Relaxed surfaces of Mg2TiIr5B2 (P4/mbm)

Miller indices refer to the conventional cell with roughly a = 9.5 Å, c = 3.0 Å. A slab's termination, or an adsorbate's site, needn't be the most stable one. Unless it was free, the lattice is the bulk crystal's, which may come from another functional.

A (210) slab (8 B, 20 Ir, 8 Mg and 4 Ti atoms), relaxed in r2SCAN with the first 19 atoms held:
40
Lattice="2.9473 0 0 0 21.1499 0 0 0 22.3923" pbc="T T F"
Mg 0 9.209 9.931
Ir 1.474 18.721 10.047
Ir 1.474 2.115 10.063
Ir 1.474 6.659 10.08
Ti 0 12.69 10.063
Mg 0 16.171 10.195
Mg 0 4.362 10.812
B 0 1.592 11.633
Ir 1.474 11.16 11.58
Ir 1.474 14.207 11.594
B 0 6.89 11.655
Ir 1.474 0.017 11.864
Ir 1.474 8.46 12.178
Ti 0 19.035 12.178
Ir 1.474 16.903 12.493
B 0 10.03 12.702
B 0 15.328 12.724
Ir 1.474 2.713 12.763
Ir 1.474 5.76 12.777
Ir 1.474 1.454 7.539
B 0 10.141 7.64
Ir 1.474 19.897 7.572
B 0 2.856 7.68
Ir 1.474 8.625 7.843
B 0 15.468 7.824
Ti 0 6.387 7.901
Ir 1.474 11.519 7.934
Ir 1.474 16.966 7.94
Ir 1.474 4.243 8.312
Ir 1.474 14.13 8.311
B 0 18.64 8.292
Mg 0 21.038 9.492
Mg 0 12.591 13.52
Mg 0 0.6 14.114
Ti 0 4.208 14.15
Ir 1.474 19.397 14.178
Mg 0 7.755 14.347
Ir 1.474 10.16 14.251
Ir 1.474 14.889 14.277
Mg 0 17.171 14.866

A (210) slab (8 B, 20 Ir, 8 Mg and 4 Ti atoms), relaxed in r2SCAN with the first 24 atoms held:
40
Lattice="2.9473 0 0 0 21.1499 0 0 0 22.3923" pbc="T T F"
Ir 1.474 1.454 6.289
Ir 1.474 19.897 6.322
B 0 2.856 6.43
B 0 10.141 6.39
Ir 1.474 8.625 6.593
B 0 15.468 6.574
Ti 0 6.387 6.651
Ir 1.474 11.519 6.684
Ir 1.474 16.966 6.69
B 0 18.64 7.042
Ir 1.474 4.243 7.062
Ir 1.474 14.13 7.061
Mg 0 21.038 8.242
Mg 0 9.209 8.681
Ir 1.474 2.115 8.813
Ir 1.474 6.659 8.83
Ti 0 12.69 8.813
Ir 1.474 18.721 8.797
Mg 0 16.171 8.945
Mg 0 4.362 9.562
Ir 1.474 11.16 10.33
Ir 1.474 14.207 10.344
B 0 1.592 10.383
B 0 6.89 10.405
Ir 1.474 0.024 10.568
Ir 1.474 8.455 10.877
Ti 0 19.027 11.02
Ir 1.474 16.866 11.113
Ir 1.474 2.678 11.615
Ir 1.474 5.749 11.621
B 0 10.06 11.563
B 0 15.272 11.639
Mg 0 12.599 12.25
Mg 0 0.595 12.859
Ti 0 4.197 12.966
Ir 1.474 10.126 13.038
Ir 1.474 19.41 12.975
Mg 0 7.745 13.068
Ir 1.474 14.895 13.072
Mg 0 17.166 13.578

A (210) slab (8 B, 20 Ir, 8 Mg and 4 Ti atoms), relaxed in r2SCAN with the first 21 atoms held:
40
Lattice="2.9473 0 0 0 21.1499 0 0 0 22.3923" pbc="T T F"
Mg 0 17.171 6.277
Mg 0 7.755 6.795
Ir 1.474 10.16 6.891
Ir 1.474 14.889 6.866
Mg 0 0.6 7.028
Ti 0 4.208 6.992
Ir 1.474 19.397 6.964
Mg 0 12.591 7.622
Ir 1.474 2.713 8.379
Ir 1.474 5.76 8.366
B 0 10.03 8.441
B 0 15.328 8.419
Ir 1.474 16.903 8.65
Ir 1.474 8.46 8.964
Ti 0 19.035 8.964
Ir 1.474 0.017 9.278
B 0 1.592 9.509
B 0 6.89 9.487
Ir 1.474 14.207 9.549
Ir 1.474 11.16 9.562
Mg 0 4.362 10.33
Mg 0 16.234 10.914
Ir 1.474 2.118 11.016
Ir 1.474 6.689 11.1
Mg 0 9.282 11.087
Ir 1.474 18.724 11.069
Ti 0 12.556 11.203
Mg 0 21.051 11.634
Ir 1.474 4.263 12.805
Ir 1.474 14.184 12.773
B 0 18.668 12.838
Ti 0 6.432 13.231
Ir 1.474 8.699 13.228
Ir 1.474 17 13.192
Ir 1.474 11.586 13.314
B 0 15.509 13.296
B 0 2.877 13.42
B 0 10.179 13.482
Ir 1.474 19.921 13.547
Ir 1.474 1.474 13.556

A (210) slab with CO added as an adsorbate (16 B, 1 C, 40 Ir, 16 Mg, 1 O and 8 Ti atoms), relaxed in r2SCAN with the first 48 atoms held:
82
Lattice="5.8945 0 0 0 21.1499 0 0 0 22.3923" pbc="T T F"
Ir 1.474 1.454 6.289
Ir 4.421 1.454 6.289
Ir 1.474 19.897 6.322
Ir 4.421 19.897 6.322
B 0 2.856 6.43
B 2.947 2.856 6.43
B 0 10.141 6.39
B 2.947 10.141 6.39
Ir 1.474 8.625 6.593
Ir 4.421 8.625 6.593
B 0 15.468 6.574
B 2.947 15.468 6.574
Ti 0 6.387 6.651
Ti 2.947 6.387 6.651
Ir 1.474 11.519 6.684
Ir 4.421 11.519 6.684
Ir 1.474 16.966 6.69
Ir 4.421 16.966 6.69
B 0 18.64 7.042
B 2.947 18.64 7.042
Ir 1.474 4.243 7.062
Ir 4.421 4.243 7.062
Ir 1.474 14.13 7.061
Ir 4.421 14.13 7.061
Mg 0 21.038 8.242
Mg 2.947 21.038 8.242
Mg 0 9.209 8.681
Mg 2.947 9.209 8.681
Ir 1.474 2.115 8.813
Ir 4.421 2.115 8.813
Ir 1.474 6.659 8.83
Ir 4.421 6.659 8.83
Ti 0 12.69 8.813
Ti 2.947 12.69 8.813
Ir 1.474 18.721 8.797
Ir 4.421 18.721 8.797
Mg 0 16.171 8.945
Mg 2.947 16.171 8.945
Mg 0 4.362 9.562
Mg 2.947 4.362 9.562
Ir 1.474 11.16 10.33
Ir 4.421 11.16 10.33
Ir 1.474 14.207 10.344
Ir 4.421 14.207 10.344
B 0 1.592 10.383
B 2.947 1.592 10.383
B 0 6.89 10.405
B 2.947 6.89 10.405
Ir 1.474 0.022 10.566
Ir 4.421 0.022 10.561
Ir 1.474 8.453 10.874
Ir 4.421 8.455 10.873
Ti 2.953 19.038 11.034
Ti 5.889 19.038 11.034
Ir 4.421 16.84 11.106
Ir 1.473 16.878 11.102
Ir 1.474 2.676 11.615
Ir 4.421 2.675 11.616
Ir 1.474 5.748 11.62
Ir 4.421 5.749 11.621
B 0 10.053 11.559
B 2.947 10.053 11.559
B 0.023 15.295 11.594
B 2.924 15.295 11.595
Mg 2.95 12.606 12.239
Mg 5.891 12.605 12.239
Mg 0 0.593 12.862
Mg 2.948 0.593 12.862
Ti 0 4.194 12.967
Ti 2.948 4.194 12.967
Ir 1.474 10.134 13.038
Ir 4.421 10.109 13.044
Ir 1.473 19.419 12.98
Ir 4.421 19.411 12.986
Mg 0.001 7.733 13.066
Mg 2.946 7.733 13.066
Ir 1.473 14.915 13.064
Ir 4.421 14.86 13.137
Mg 2.949 17.177 13.545
Mg 5.892 17.177 13.546
C 4.422 14.292 14.906
O 4.424 13.966 16.014

A (210) slab with CO added as an adsorbate (16 B, 1 C, 40 Ir, 16 Mg, 1 O and 8 Ti atoms), relaxed in r2SCAN with the first 48 atoms held:
82
Lattice="5.8945 0 0 0 21.1499 0 0 0 22.3923" pbc="T T F"
Ir 1.474 1.454 6.289
Ir 4.421 1.454 6.289
Ir 1.474 19.897 6.322
Ir 4.421 19.897 6.322
B 0 2.856 6.43
B 2.947 2.856 6.43
B 0 10.141 6.39
B 2.947 10.141 6.39
Ir 1.474 8.625 6.593
Ir 4.421 8.625 6.593
B 0 15.468 6.574
B 2.947 15.468 6.574
Ti 0 6.387 6.651
Ti 2.947 6.387 6.651
Ir 1.474 11.519 6.684
Ir 4.421 11.519 6.684
Ir 1.474 16.966 6.69
Ir 4.421 16.966 6.69
B 0 18.64 7.042
B 2.947 18.64 7.042
Ir 1.474 4.243 7.062
Ir 4.421 4.243 7.062
Ir 1.474 14.13 7.061
Ir 4.421 14.13 7.061
Mg 0 21.038 8.242
Mg 2.947 21.038 8.242
Mg 0 9.209 8.681
Mg 2.947 9.209 8.681
Ir 1.474 2.115 8.813
Ir 4.421 2.115 8.813
Ir 1.474 6.659 8.83
Ir 4.421 6.659 8.83
Ti 0 12.69 8.813
Ti 2.947 12.69 8.813
Ir 1.474 18.721 8.797
Ir 4.421 18.721 8.797
Mg 0 16.171 8.945
Mg 2.947 16.171 8.945
Mg 0 4.362 9.562
Mg 2.947 4.362 9.562
Ir 1.474 11.16 10.33
Ir 4.421 11.16 10.33
Ir 1.474 14.207 10.344
Ir 4.421 14.207 10.344
B 0 1.592 10.383
B 2.947 1.592 10.383
B 0 6.89 10.405
B 2.947 6.89 10.405
Ir 1.471 0.021 10.565
Ir 4.423 0.021 10.565
Ir 1.474 8.454 10.875
Ir 4.421 8.454 10.875
Ti 2.947 19.017 10.964
Ir 1.484 16.855 11.125
Ir 4.411 16.855 11.127
Ti 0.001 19.047 11.074
B 0 15.287 11.532
Ir 1.469 2.675 11.616
Ir 4.426 2.674 11.616
Ir 1.473 5.746 11.619
Ir 4.421 5.746 11.619
B 0 10.045 11.562
B 2.947 10.063 11.555
B 2.949 15.253 11.7
Mg 0.001 12.539 12.212
Mg 2.948 12.647 12.255
Mg 0 0.533 12.866
Mg 2.947 0.653 12.864
Ti 0 4.192 12.972
Ti 2.947 4.193 12.963
Ir 1.482 10.103 13.045
Ir 4.413 10.103 13.044
Ir 1.572 19.412 12.976
Ir 4.322 19.411 12.976
Mg 0 7.724 13.07
Mg 2.947 7.716 13.069
Ir 1.327 14.87 13.095
Ir 4.57 14.871 13.097
Mg 0.001 17.31 13.545
Mg 2.948 17.067 13.567
C 0.002 14.821 14.696
O 0.002 14.752 15.872
